Relaxed structures: P42/n Zr3Ge(100) on Fm-3m Cu(100)

1 cell of Zr3Ge(100) on 10 of Cu(100), with [001] along [01-3]; the film is strained by +3.4% and +1.9% in the plane and −2.1% along its normal. The learned potential PET-MAD placed the film on the substrate, for up to three pairs of terminations. DFT then relaxed up to 6 Å on each side of the interface, with the rest of the substrate held and the rest of the film rigid, and the same atoms of each slab alone.

The interface (70 Cu, 12 Ge and 36 Zr atoms), relaxed in r2SCAN+rVV10:
118
Lattice="2.5239 5.0479 0 -10.0957 5.0479 0 0 0 40.32" pbc="T T F"
Cu -2.524 2.523 6.552
Cu 0 2.523 6.552
Cu -7.572 5.047 6.552
Cu -5.048 5.047 6.552
Cu -2.524 5.047 6.552
Cu 0 5.047 6.552
Cu 2.524 5.047 6.552
Cu -7.572 7.571 6.552
Cu -5.048 7.571 6.552
Cu -2.524 7.571 6.552
Cu -1.263 1.261 8.27
Cu -6.311 3.784 8.27
Cu -3.787 3.784 8.27
Cu -1.263 3.784 8.27
Cu 1.261 3.785 8.27
Cu -8.834 6.308 8.27
Cu -6.31 6.308 8.27
Cu -3.787 6.308 8.27
Cu -1.263 6.308 8.27
Cu -6.31 8.832 8.27
Cu 0.001 0.001 10.048
Cu -5.047 2.525 10.048
Cu -2.523 2.525 10.048
Cu 0.001 2.525 10.048
Cu -7.571 5.049 10.048
Cu -5.047 5.049 10.048
Cu -2.523 5.049 10.048
Cu 0.001 5.049 10.048
Cu -7.571 7.573 10.048
Cu -5.047 7.573 10.048
Cu -1.262 1.262 11.802
Cu -6.31 3.786 11.802
Cu -3.786 3.786 11.802
Cu -1.262 3.786 11.802
Cu 1.262 3.786 11.802
Cu -8.834 6.31 11.802
Cu -6.31 6.31 11.802
Cu -3.786 6.31 11.802
Cu -1.262 6.31 11.802
Cu -6.31 8.834 11.802
Cu -0.036 0.025 13.567
Cu -2.508 2.515 13.568
Cu -0.021 2.547 13.605
Cu -7.56 5.035 13.581
Cu -5.016 5.043 13.575
Cu -2.515 5.048 13.589
Cu -0.029 5.051 13.583
Cu -7.596 7.569 13.575
Cu -5.029 7.565 13.61
Cu -2.513 7.551 13.575
Cu -6.199 3.741 15.348
Cu -3.722 3.742 15.306
Cu -8.859 6.319 15.328
Cu -6.275 6.273 15.315
Cu -6.398 8.867 15.266
Cu -1.332 1.269 15.382
Cu -1.304 3.804 15.44
Cu 1.202 3.851 15.386
Cu -3.716 6.291 15.447
Cu -1.275 6.314 15.39
Cu -7.534 5.004 16.935
Cu -5.172 7.66 16.924
Cu -0.054 2.473 17.041
Cu -4.773 4.851 17.121
Cu -7.635 7.6 17.055
Cu -10.054 5.073 17.234
Cu -2.34 5.122 17.346
Cu 0.026 5.11 17.268
Cu -3.155 2.554 17.384
Zr -3.162 7.563 18.534
Zr -6.165 6.155 18.842
Cu -1.411 3.221 18.872
Zr 1.114 3.549 19.22
Zr -5.986 9.072 19.409
Ge -0.353 1.059 19.586
Zr -3.462 4.443 19.73
Zr -0.741 6.112 20.09
Ge -6.083 4.333 20.808
Zr -8.086 6.612 21.148
Zr -4.677 6.817 21.41
Zr -1.088 2.901 21.696
Zr -7.777 9.632 22.04
Ge -2.447 5.267 22.345
Zr -4.311 3.047 22.56
Zr -7.223 4.531 23.282
Ge -6.598 7.356 23.398
Zr 0.086 5.622 23.777
Zr 0.752 2.146 24.056
Zr -4.113 6.519 24.422
Zr -2.204 3.778 24.875
Ge -5.197 3.962 25.114
Zr -7.045 9.355 25.218
Zr -6.866 6.201 25.99
Ge -1.146 1.498 26.088
Zr -1.611 6.735 26.332
Zr 0.298 3.988 26.782
Zr -4.574 8.359 27.144
Zr -3.903 4.883 27.424
Ge -7.306 8.204 27.878
Zr -9.264 5.964 28.013
Zr -1.979 2.347 28.613
Ge -1.353 5.226 28.751
Zr -6.064 5.96 29.193
Zr -2.917 7.466 29.466
Zr 0.779 3.745 29.87
Ge -0.374 1.109 30.508
Zr -6.064 8.841 30.463
Zr -3.227 4.342 30.613
Zr -0.657 6.151 31.434
Ge -6.032 4.308 31.467
Zr -8.007 6.617 31.717
Zr -4.546 6.653 32.286
Zr -0.98 3.086 32.424
Zr 2.013 4.65 32.752
Ge -2.438 5.261 33.342
Zr -4.351 3.215 33.35
Zr -7.213 4.697 33.821
Ge -6.542 7.721 33.76

The strained slab of P42/n Zr3Ge(100) alone (12 Ge and 36 Zr atoms), relaxed in r2SCAN+rVV10:
48
Lattice="2.5239 5.0479 0 -10.0957 5.0479 0 0 0 28.8" pbc="T T F"
Zr -5.72 6.039 6.805
Zr -3.005 7.448 7.042
Zr 0.721 3.777 7.422
Zr -6.05 8.953 7.69
Ge -0.354 1.078 7.786
Zr -3.177 4.413 7.941
Zr -0.603 6.172 8.668
Ge -6.032 4.388 8.929
Zr -7.942 6.673 9.026
Zr -4.641 6.808 9.577
Zr -0.934 3.023 9.933
Zr 2.249 4.506 10.179
Ge -2.462 5.307 10.626
Zr -4.328 3.129 10.764
Zr -7.223 4.543 11.421
Ge -6.623 7.346 11.54
Zr 0.082 5.628 11.975
Zr 0.749 2.153 12.254
Zr -4.117 6.525 12.62
Zr -2.208 3.784 13.074
Ge -5.2 3.969 13.312
Zr -7.048 9.361 13.416
Zr -6.869 6.207 14.188
Ge -1.149 1.504 14.287
Zr -1.614 6.741 14.53
Zr 0.294 3.994 14.979
Zr -4.577 8.366 15.342
Zr -3.906 4.889 15.622
Ge -7.31 8.21 16.076
Zr -9.268 5.97 16.211
Zr -1.982 2.353 16.811
Ge -1.356 5.233 16.949
Zr -6.068 5.966 17.391
Zr -2.921 7.472 17.664
Zr 0.776 3.751 18.068
Ge -0.377 1.115 18.706
Zr -6.067 8.848 18.661
Zr -3.23 4.349 18.811
Zr -0.661 6.157 19.632
Ge -6.036 4.314 19.665
Zr -8.01 6.623 19.915
Zr -4.55 6.659 20.484
Zr -0.983 3.092 20.622
Zr 2.01 4.656 20.95
Zr -4.354 3.222 21.548
Ge -2.442 5.267 21.54
Zr -7.216 4.704 22.019
Ge -6.545 7.728 21.958

The interface (70 Cu, 12 Ge and 36 Zr atoms), relaxed in r2SCAN+rVV10:
118
Lattice="2.5239 5.0479 0 -10.0957 5.0479 0 0 0 40.96" pbc="T T F"
Cu -2.524 2.523 6.764
Cu 0 2.523 6.764
Cu -7.572 5.047 6.764
Cu -5.048 5.047 6.764
Cu -2.524 5.047 6.764
Cu 0 5.047 6.764
Cu 2.524 5.047 6.764
Cu -7.572 7.571 6.764
Cu -5.048 7.571 6.764
Cu -2.524 7.571 6.764
Cu -1.263 1.261 8.482
Cu -6.311 3.784 8.482
Cu -3.787 3.784 8.482
Cu -1.263 3.784 8.482
Cu 1.261 3.785 8.482
Cu -8.834 6.308 8.482
Cu -6.31 6.308 8.482
Cu -3.787 6.308 8.482
Cu -1.263 6.308 8.482
Cu -6.31 8.832 8.482
Cu 0.001 0.001 10.259
Cu -5.047 2.525 10.259
Cu -2.523 2.525 10.259
Cu 0.001 2.525 10.259
Cu -7.571 5.049 10.259
Cu -5.047 5.049 10.259
Cu -2.523 5.049 10.259
Cu 0.001 5.049 10.259
Cu -7.571 7.573 10.259
Cu -5.047 7.573 10.259
Cu -1.262 1.262 12.013
Cu -6.31 3.786 12.013
Cu -3.786 3.786 12.013
Cu -1.262 3.786 12.013
Cu 1.262 3.786 12.013
Cu -8.834 6.31 12.013
Cu -6.31 6.31 12.013
Cu -3.786 6.31 12.013
Cu -1.262 6.31 12.013
Cu -6.31 8.834 12.013
Cu -0.004 0.007 13.781
Cu -5.025 2.534 13.797
Cu -2.528 2.517 13.809
Cu -0.021 2.532 13.792
Cu -7.565 5.048 13.771
Cu -2.519 5.028 13.801
Cu -0.009 5.041 13.775
Cu -5.052 5.056 13.83
Cu -7.579 7.594 13.773
Cu -5.045 7.586 13.808
Cu 1.243 3.811 15.53
Cu -8.823 6.304 15.508
Cu -3.725 6.335 15.51
Cu -1.286 1.233 15.551
Cu -6.332 3.809 15.601
Cu -3.756 3.753 15.61
Cu -1.274 3.787 15.633
Cu -1.22 6.226 15.603
Cu -6.384 6.39 15.552
Cu -6.327 8.886 15.576
Cu -5.06 5.191 17.113
Cu 0.039 2.428 17.176
Cu -2.432 7.451 17.276
Cu -5.138 7.689 17.32
Cu -0.015 0.024 17.368
Cu -7.685 7.713 17.394
Cu -2.465 2.417 17.457
Cu 0.072 4.982 17.518
Cu -7.662 5.217 17.46
Cu -2.51 4.841 17.61
Ge -3.976 6.293 19.01
Zr -5.928 3.968 19.155
Zr -0.64 3.209 19.497
Zr -1.214 6.347 19.68
Zr -6.568 7.14 19.738
Zr 1.833 4.867 20.093
Zr -3.403 4.238 20.719
Ge -8.003 4.664 20.682
Ge -1.788 1.971 21.634
Zr -3.826 7.368 21.624
Zr -8.944 6.952 21.854
Zr -0.687 4.566 22.281
Zr -6.001 5.232 22.663
Zr -6.709 8.743 22.973
Ge -3.241 5.338 23.417
Zr -3.861 2.553 23.534
Zr -1.016 1.158 24.162
Ge 0.888 3.301 24.302
Zr -4.511 7.613 24.751
Zr -7.691 6.061 25.029
Zr -1.274 4.792 25.396
Zr -4.612 4.674 25.849
Ge -2.669 2.391 26.087
Zr -7.342 9.196 26.192
Zr 0.123 2.399 26.964
Ge -7.071 4.154 27.062
Zr -2.603 6.923 27.306
Zr -5.945 6.802 27.755
Zr 0.475 5.528 28.118
Zr -2.709 3.978 28.398
Ge -8.106 8.296 28.852
Zr -8.723 5.386 28.987
Zr -5.885 3.994 29.577
Ge -3.929 6.23 29.699
Zr -0.547 2.899 30.274
Zr -1.206 6.318 30.506
Zr -6.426 7.039 30.814
Zr 1.772 4.645 31.375
Ge -7.87 4.566 31.498
Zr -3.505 4.217 31.59
Zr -3.694 7.392 32.389
Ge -1.816 1.918 32.652
Zr -9.008 6.853 32.674
Zr -0.803 4.509 33.151
Zr -5.869 5.302 33.396
Zr -6.55 8.423 33.601
Zr -3.861 2.751 34.246
Ge -3.161 5.427 34.283

The strained slab of P42/n Zr3Ge(100) alone (12 Ge and 36 Zr atoms), relaxed in r2SCAN+rVV10:
48
Lattice="2.5239 5.0479 0 -10.0957 5.0479 0 0 0 28.8" pbc="T T F"
Zr -5.867 3.844 6.684
Ge -4.031 6.187 6.656
Zr -0.69 3.238 7.378
Zr -1.302 6.318 7.546
Zr -6.402 7.069 7.862
Ge -7.908 4.659 8.307
Zr 1.79 4.786 8.261
Zr -3.535 4.241 8.593
Zr -3.661 7.427 9.346
Ge -1.859 2.012 9.49
Zr -8.977 6.97 9.612
Zr -0.758 4.587 10.146
Zr -6.008 5.308 10.495
Zr -6.696 8.735 10.708
Ge -3.269 5.412 11.248
Zr -3.866 2.597 11.396
Zr -1.017 1.192 11.984
Ge 0.887 3.334 12.125
Zr -4.512 7.647 12.573
Zr -7.692 6.095 12.852
Zr -1.274 4.826 13.219
Zr -4.613 4.708 13.672
Ge -2.67 2.425 13.91
Zr -7.343 9.23 14.015
Zr 0.122 2.433 14.787
Ge -7.072 4.187 14.885
Zr -2.603 6.957 15.129
Zr -5.946 6.836 15.578
Zr 0.474 5.561 15.941
Zr -2.71 4.012 16.22
Ge -8.107 8.33 16.675
Zr -8.724 5.42 16.81
Zr -5.886 4.027 17.4
Ge -3.929 6.263 17.521
Zr -0.548 2.933 18.097
Zr -1.207 6.352 18.329
Zr -6.427 7.073 18.637
Zr 1.771 4.679 19.197
Ge -7.871 4.6 19.32
Zr -3.506 4.251 19.413
Zr -3.695 7.426 20.211
Ge -1.817 1.952 20.475
Zr -9.009 6.887 20.497
Zr -0.804 4.543 20.974
Zr -5.869 5.336 21.219
Zr -6.551 8.457 21.423
Zr -3.862 2.785 22.069
Ge -3.162 5.461 22.106

The interface (70 Cu, 12 Ge and 36 Zr atoms), relaxed in r2SCAN+rVV10:
118
Lattice="2.5239 5.0479 0 -10.0957 5.0479 0 0 0 40.32" pbc="T T F"
Cu -2.524 2.523 6.532
Cu 0 2.523 6.532
Cu -7.572 5.047 6.532
Cu -5.048 5.047 6.532
Cu -2.524 5.047 6.532
Cu 0 5.047 6.532
Cu 2.524 5.047 6.532
Cu -7.572 7.571 6.532
Cu -5.048 7.571 6.532
Cu -2.524 7.571 6.532
Cu -1.263 1.261 8.25
Cu -6.311 3.784 8.25
Cu -3.787 3.784 8.25
Cu -1.263 3.784 8.25
Cu 1.261 3.785 8.25
Cu -8.834 6.308 8.25
Cu -6.31 6.308 8.25
Cu -3.787 6.308 8.25
Cu -1.263 6.308 8.25
Cu -6.31 8.832 8.25
Cu 0.001 0.001 10.027
Cu -5.047 2.525 10.027
Cu -2.523 2.525 10.027
Cu 0.001 2.525 10.027
Cu -7.571 5.049 10.027
Cu -5.047 5.049 10.027
Cu -2.523 5.049 10.027
Cu 0.001 5.049 10.027
Cu -7.571 7.573 10.027
Cu -5.047 7.573 10.027
Cu -1.262 1.262 11.781
Cu -6.31 3.786 11.781
Cu -3.786 3.786 11.781
Cu -1.262 3.786 11.781
Cu 1.262 3.786 11.781
Cu -8.834 6.31 11.781
Cu -6.31 6.31 11.781
Cu -3.786 6.31 11.781
Cu -1.262 6.31 11.781
Cu -6.31 8.834 11.781
Cu -0.012 2.52 13.535
Cu -7.527 7.547 13.533
Cu -7.558 10.084 13.545
Cu -5.066 2.549 13.594
Cu -2.587 2.536 13.55
Cu -7.542 5.022 13.562
Cu -5.046 5.051 13.577
Cu -2.554 5.087 13.578
Cu -0.02 5.057 13.578
Cu -5.003 7.555 13.57
Cu 1.309 3.711 15.242
Cu -1.367 3.761 15.242
Cu -1.275 1.288 15.28
Cu -8.791 6.297 15.266
Cu -6.241 6.314 15.341
Cu -6.249 8.784 15.327
Cu -6.279 3.779 15.415
Cu -3.85 3.897 15.444
Cu -1.344 6.39 15.38
Cu -3.786 6.314 15.486
Cu -0.046 4.933 16.757
Cu -7.547 10.059 16.939
Cu -7.511 5.126 17.013
Cu 0.078 2.395 17.055
Cu -2.607 2.617 17.063
Cu -7.587 7.625 17.16
Cu -5.031 7.594 17.236
Cu -5.09 2.61 17.329
Cu -5.032 5.063 17.516
Cu -2.51 5.227 17.465
Ge -1 3.68 18.703
Zr -1.617 0.912 18.858
Ge -6.622 6.465 19.067
Zr -6.203 9.282 19.135
Zr -3.599 3.478 19.61
Zr -3.896 6.609 19.786
Zr 1.056 2.394 20.091
Zr -6.275 4.563 21
Zr -0.986 5.081 20.981
Ge 2.045 4.932 21.051
Zr -6.389 7.689 21.766
Ge -4.631 2.368 21.924
Zr -1.591 2.235 22.093
Zr -3.551 4.929 22.592
Zr -8.692 5.524 23.003
Zr 0.703 3.99 23.32
Ge -6.001 5.741 23.708
Zr -4.072 7.968 23.844
Zr -1.239 6.574 24.442
Ge -1.859 3.669 24.582
Zr -7.258 7.981 25.031
Zr -0.342 1.382 25.31
Zr -4.02 5.161 25.676
Zr -7.359 5.043 26.13
Ge -5.416 2.76 26.368
Zr 0.007 4.517 26.472
Zr -2.624 2.768 27.244
Ge -7.294 9.57 27.343
Zr -5.349 7.292 27.586
Zr -8.692 7.17 28.036
Zr -2.272 5.896 28.398
Zr -5.456 4.347 28.678
Ge -0.756 3.635 29.122
Zr -1.399 0.728 29.257
Zr -8.627 4.34 29.897
Ge -6.685 6.572 30.017
Zr -3.265 3.339 30.515
Zr -3.948 6.673 30.73
Zr 0.9 2.383 31.059
Zr -0.972 5.056 31.672
Ge 1.991 4.942 31.767
Zr -6.221 4.546 31.957
Zr -6.448 7.723 32.681
Zr -1.669 2.226 32.947
Ge -4.568 2.389 32.865
Zr -3.541 4.979 33.309
Zr -8.727 5.79 33.63
Zr 0.864 3.654 33.876

The strained slab of P42/n Zr3Ge(100) alone (12 Ge and 36 Zr atoms), relaxed in r2SCAN+rVV10:
48
Lattice="2.5239 5.0479 0 -10.0957 5.0479 0 0 0 28.8" pbc="T T F"
Zr 0.95 5.622 6.821
Ge -0.984 3.224 6.909
Ge -6.651 6.564 7.229
Zr -6.165 9.319 7.237
Zr -3.53 3.4 7.832
Zr -4.022 6.669 8.154
Zr 1.095 2.331 8.344
Zr -0.999 5.128 8.924
Ge 2.032 4.932 9.136
Zr -6.303 4.585 9.159
Zr -6.403 7.729 9.974
Zr -1.601 2.239 10.15
Ge -4.605 2.367 10.091
Zr -3.491 4.918 10.732
Zr -8.709 5.588 11.136
Zr 0.672 3.977 11.408
Ge -5.991 5.713 11.851
Zr -4.061 7.94 11.988
Zr -1.228 6.546 12.586
Ge -1.849 3.641 12.726
Zr -7.248 7.953 13.175
Zr -0.332 1.353 13.453
Zr -4.01 5.132 13.82
Zr -7.349 5.014 14.273
Ge -5.406 2.731 14.511
Zr 0.017 4.489 14.616
Zr -2.613 2.739 15.388
Ge -7.284 9.541 15.486
Zr -5.339 7.263 15.73
Zr -8.682 7.142 16.179
Zr -2.262 5.868 16.542
Zr -5.446 4.319 16.821
Ge -0.746 3.606 17.266
Zr -1.388 0.7 17.401
Zr -8.616 4.311 18.04
Ge -6.675 6.543 18.161
Zr -3.255 3.311 18.659
Zr -3.937 6.645 18.874
Zr 0.91 2.355 19.203
Zr -0.962 5.028 19.816
Ge 2.001 4.913 19.91
Zr -6.211 4.518 20.101
Zr -6.438 7.695 20.825
Ge -4.558 2.36 21.009
Zr -1.659 2.198 21.09
Zr -3.531 4.951 21.452
Zr -8.717 5.761 21.773
Zr 0.874 3.626 22.02
